Relaxed structures from a DFT study of C on O's site next to Ga on Si's site in SiO2 (P3221)

They can include metastable forms, forms that only their symmetry keeps from distorting, and reference structures, such as a clean host or a free molecule. Many lattices were held, and may come from another functional. Learned potentials proposed many of the starting structures, and made any amorphous part.

A supercell with the defect (1 C, 1 Ga, 47 O and 23 Si atoms, charge -1, net moment 2 μB), relaxed in r2SCAN:
72
Lattice="0 -8.5203 -5.416 0 8.5203 -5.416 9.8384 0 -5.416" pbc="T T T"
Si 8.732 1.934 -14.358
O 8.048 0.597 -13.743
O 6.208 -1.166 -13.227
O 8.655 3.104 -13.216
Si 9.51 -4.068 -12.782
Si 7.106 0.014 -12.588
Si 9.637 4.239 -12.635
O 8.526 -2.902 -12.199
O 6.136 1.15 -11.982
O 8.744 5.397 -11.947
O 3.25 -0.665 -11.59
O 8.021 -0.524 -11.36
O 5.698 3.646 -11.405
Si 3.744 -2.014 -10.887
Si 8.588 -1.958 -10.882
Si 8.666 6.582 -10.853
Si 6.251 2.253 -10.801
O 7.789 2.463 -10.353
O 7.78 -6.101 -10.181
O 5.185 -1.791 -10.193
O 3.121 2.438 -10.21
O 2.707 -2.479 -9.736
O 7.652 -2.54 -9.697
O 7.676 6.11 -9.66
O 5.477 1.738 -9.477
O 0.384 1.613 -9.356
Si 1.256 -2.155 -9.116
Si 8.708 2.058 -9.08
Si 6.204 -2.266 -9.036
Si 3.941 1.94 -8.962
Si 6.213 6.252 -8.995
O 0.583 -3.517 -8.592
O 8.189 0.683 -8.415
O 5.759 4.838 -8.363
O 5.731 -3.636 -8.332
O 3.372 0.559 -8.324
O 8.614 3.244 -7.984
O 3.884 -5.438 -7.864
O 1.389 -1.115 -7.89
O 6.289 -1.085 -7.938
O 3.96 3.014 -7.738
Si 7.221 0.059 -7.285
Si 4.785 -4.292 -7.19
Si 2.346 -0.003 -7.216
Si 4.854 4.218 -7.171
O 1.297 -7.451 -6.692
O 3.828 -3.138 -6.605
O 6.299 1.192 -6.606
O 3.861 5.341 -6.581
O 1.427 1.136 -6.541
O 8.11 -0.598 -6.118
O 0.82 3.648 -6.111
C 0.708 -4.62 -6.031
O 3.216 -0.666 -6.022
O 5.823 3.69 -5.983
Si 3.729 -2.061 -5.409
Si 1.359 2.294 -5.42
Si 6.307 2.263 -5.39
Ga 1.39 -6.238 -5.322
O 0.242 -1.801 -4.87
O 0.287 6.939 -4.856
O 2.822 2.547 -4.788
O 5.174 -1.823 -4.734
O 2.693 -2.614 -4.307
O 5.273 1.754 -4.255
O 0.366 1.843 -4.225
Si 1.235 -2.312 -3.687
Si 3.8 1.978 -3.625
O 0.666 -3.66 -3.017
O 3.251 0.582 -3.05
O 1.369 -1.187 -2.553
Si 2.267 -0.009 -1.883

A supercell with the defect (1 C, 1 Ga, 47 O and 23 Si atoms, charge -1, net moment 2 μB), relaxed in HSE06:
72
Lattice="0 -8.5203 -5.416 0 8.5203 -5.416 9.8384 0 -5.416" pbc="T T T"
Si 8.727 1.94 -14.355
O 8.048 0.612 -13.73
O 6.216 -1.16 -13.237
O 8.662 3.115 -13.224
Si 9.513 -4.07 -12.782
Si 7.108 0.013 -12.586
Si 9.645 4.24 -12.636
O 8.535 -2.907 -12.195
O 6.134 1.139 -11.975
O 8.755 5.388 -11.936
O 3.264 -0.68 -11.605
O 8.019 -0.534 -11.366
O 5.691 3.633 -11.411
Si 3.744 -2.02 -10.885
Si 8.583 -1.963 -10.883
Si 8.664 6.578 -10.853
Si 6.242 2.245 -10.802
O 7.775 2.459 -10.352
O 7.77 -6.102 -10.17
O 5.172 -1.791 -10.175
O 3.1 2.45 -10.188
O 2.694 -2.475 -9.749
O 7.639 -2.543 -9.708
O 7.66 6.114 -9.675
O 5.461 1.737 -9.486
O 0.371 1.614 -9.361
Si 1.254 -2.151 -9.113
Si 8.702 2.065 -9.087
Si 6.203 -2.262 -9.033
Si 3.936 1.949 -8.957
Si 6.207 6.256 -8.998
O 0.595 -3.509 -8.576
O 8.19 0.697 -8.41
O 5.761 4.848 -8.357
O 5.738 -3.625 -8.318
O 3.371 0.572 -8.316
O 8.619 3.257 -8.003
O 3.891 -5.428 -7.877
O 1.399 -1.108 -7.896
O 6.302 -1.078 -7.944
O 3.973 3.019 -7.737
Si 7.232 0.059 -7.286
Si 4.789 -4.291 -7.192
Si 2.352 -0.003 -7.215
Si 4.866 4.218 -7.168
O 1.319 -7.464 -6.678
O 3.833 -3.145 -6.601
O 6.311 1.181 -6.595
O 3.876 5.33 -6.566
O 1.433 1.126 -6.532
O 8.125 -0.609 -6.134
O 0.826 3.636 -6.122
C 0.696 -4.647 -6.036
O 3.223 -0.675 -6.032
O 5.837 3.681 -5.994
Si 3.724 -2.066 -5.412
Si 1.355 2.288 -5.421
Si 6.307 2.258 -5.391
Ga 1.387 -6.255 -5.315
O 0.229 -1.802 -4.86
O 2.809 2.546 -4.779
O 0.274 6.938 -4.84
O 5.158 -1.825 -4.724
O 2.678 -2.616 -4.323
O 5.261 1.759 -4.269
O 0.353 1.844 -4.237
Si 1.232 -2.306 -3.69
Si 3.798 1.985 -3.628
O 0.671 -3.647 -3.007
O 3.259 0.593 -3.044
O 1.382 -1.177 -2.568
Si 2.281 -0.012 -1.886

A supercell with the defect (1 C, 1 Ga, 47 O and 23 Si atoms, charge -1, net moment 2 μB), relaxed in PBEsol:
72
Lattice="0 -8.5203 -5.416 0 8.5203 -5.416 9.8384 0 -5.416" pbc="T T T"
Si 8.745 1.924 -14.365
O 8.054 0.573 -13.766
O 6.193 -1.175 -13.213
O 8.649 3.086 -13.205
Si 9.503 -4.071 -12.77
Si 7.105 0.015 -12.591
Si 9.632 4.239 -12.638
O 8.51 -2.888 -12.214
O 6.127 1.167 -12.003
O 8.724 5.408 -11.971
O 3.242 -0.643 -11.569
O 5.697 3.669 -11.389
O 8.021 -0.504 -11.345
Si 3.746 -2.007 -10.885
Si 8.594 -1.95 -10.883
Si 8.671 6.584 -10.854
Si 6.253 2.26 -10.803
O 7.802 2.474 -10.364
O 7.8 -6.093 -10.197
O 5.205 -1.781 -10.212
O 3.131 2.451 -10.229
O 2.729 -2.492 -9.713
O 7.673 -2.546 -9.681
O 7.694 6.096 -9.646
O 5.487 1.726 -9.471
O 0.408 1.595 -9.354
Si 1.262 -2.168 -9.111
Si 8.708 2.054 -9.077
Si 6.209 -2.273 -9.037
Si 3.94 1.936 -8.968
Si 6.217 6.246 -8.995
O 0.587 -3.543 -8.596
O 5.728 -3.659 -8.352
O 8.187 0.662 -8.428
O 5.755 4.82 -8.379
O 3.365 0.54 -8.347
O 8.595 3.234 -7.966
O 1.369 -1.127 -7.871
O 6.272 -1.1 -7.917
O 3.862 -5.45 -7.843
O 3.945 2.999 -7.724
Si 7.213 0.059 -7.282
Si 4.777 -4.29 -7.19
Si 2.336 0.001 -7.218
Si 4.845 4.217 -7.17
O 1.282 -7.424 -6.704
O 3.813 -3.12 -6.625
O 1.409 1.152 -6.559
O 6.28 1.204 -6.618
O 3.842 5.352 -6.598
O 8.11 -0.577 -6.097
O 0.821 3.676 -6.093
C 0.69 -4.615 -6.001
O 3.213 -0.64 -6.006
O 5.819 3.71 -5.967
Si 3.734 -2.049 -5.411
Si 1.361 2.304 -5.418
Si 6.311 2.27 -5.388
Ga 1.396 -6.23 -5.318
O 0.263 -1.786 -4.888
O 0.308 6.936 -4.87
O 5.195 -1.808 -4.752
O 2.839 2.559 -4.8
O 2.714 -2.62 -4.29
O 5.29 1.747 -4.235
O 0.379 1.837 -4.21
Si 1.24 -2.315 -3.689
Si 3.802 1.973 -3.622
O 3.248 0.562 -3.064
O 0.665 -3.68 -3.037
O 1.349 -1.194 -2.534
Si 2.255 -0.002 -1.879

A supercell with the defect (1 C, 1 Ga, 47 O and 23 Si atoms, charge -1, net moment 2 μB), relaxed in RPBE:
72
Lattice="0 -8.5203 -5.416 0 8.5203 -5.416 9.8384 0 -5.416" pbc="T T T"
Si 8.737 1.923 -14.371
O 8.036 0.565 -13.786
O 6.182 -1.186 -13.204
O 8.634 3.084 -13.202
Si 9.506 -4.076 -12.768
Si 7.099 0.014 -12.591
Si 9.629 4.241 -12.646
O 8.513 -2.884 -12.214
O 6.115 1.167 -11.999
O 8.716 5.426 -11.998
O 3.238 -0.614 -11.535
O 5.7 3.684 -11.388
O 8.038 -0.488 -11.347
Si 3.753 -1.995 -10.876
Si 8.611 -1.94 -10.881
Si 8.679 6.587 -10.854
Si 6.252 2.267 -10.798
O 7.807 2.486 -10.36
O 7.807 -6.071 -10.214
O 5.225 -1.767 -10.218
O 3.148 2.463 -10.248
O 2.753 -2.505 -9.691
O 7.696 -2.545 -9.67
O 7.707 6.078 -9.643
O 5.492 1.727 -9.457
O 0.404 1.581 -9.348
Si 1.271 -2.186 -9.106
Si 8.708 2.044 -9.068
Si 6.219 -2.281 -9.035
Si 3.933 1.937 -8.972
Si 6.219 6.244 -9.002
O 0.596 -3.573 -8.608
O 5.731 -3.684 -8.375
O 3.35 0.53 -8.365
O 8.184 0.64 -8.431
O 5.735 4.81 -8.403
O 1.355 -1.146 -7.855
O 6.266 -1.123 -7.887
O 8.587 3.217 -7.94
O 3.835 -5.449 -7.833
O 3.908 3.004 -7.721
Si 7.208 0.052 -7.269
Si 4.771 -4.289 -7.196
Si 2.323 0.001 -7.22
Si 4.823 4.225 -7.179
O 1.253 -7.425 -6.73
O 3.811 -3.1 -6.646
O 1.384 1.155 -6.568
O 6.262 1.2 -6.617
O 3.825 5.374 -6.611
O 8.118 -0.556 -6.071
O 0.817 3.69 -6.084
C 0.706 -4.593 -6.002
O 3.215 -0.615 -5.998
O 5.805 3.722 -5.971
Si 3.745 -2.033 -5.418
Si 1.355 2.307 -5.418
Si 6.306 2.279 -5.39
Ga 1.393 -6.227 -5.325
O 0.287 -1.767 -4.888
O 0.328 6.927 -4.877
O 5.218 -1.783 -4.774
O 2.844 2.56 -4.809
O 2.742 -2.624 -4.283
O 0.385 1.826 -4.199
O 5.298 1.75 -4.219
Si 1.257 -2.324 -3.687
Si 3.798 1.97 -3.618
O 0.679 -3.704 -3.054
O 3.252 0.547 -3.065
O 1.352 -1.222 -2.508
Si 2.249 -0.005 -1.873
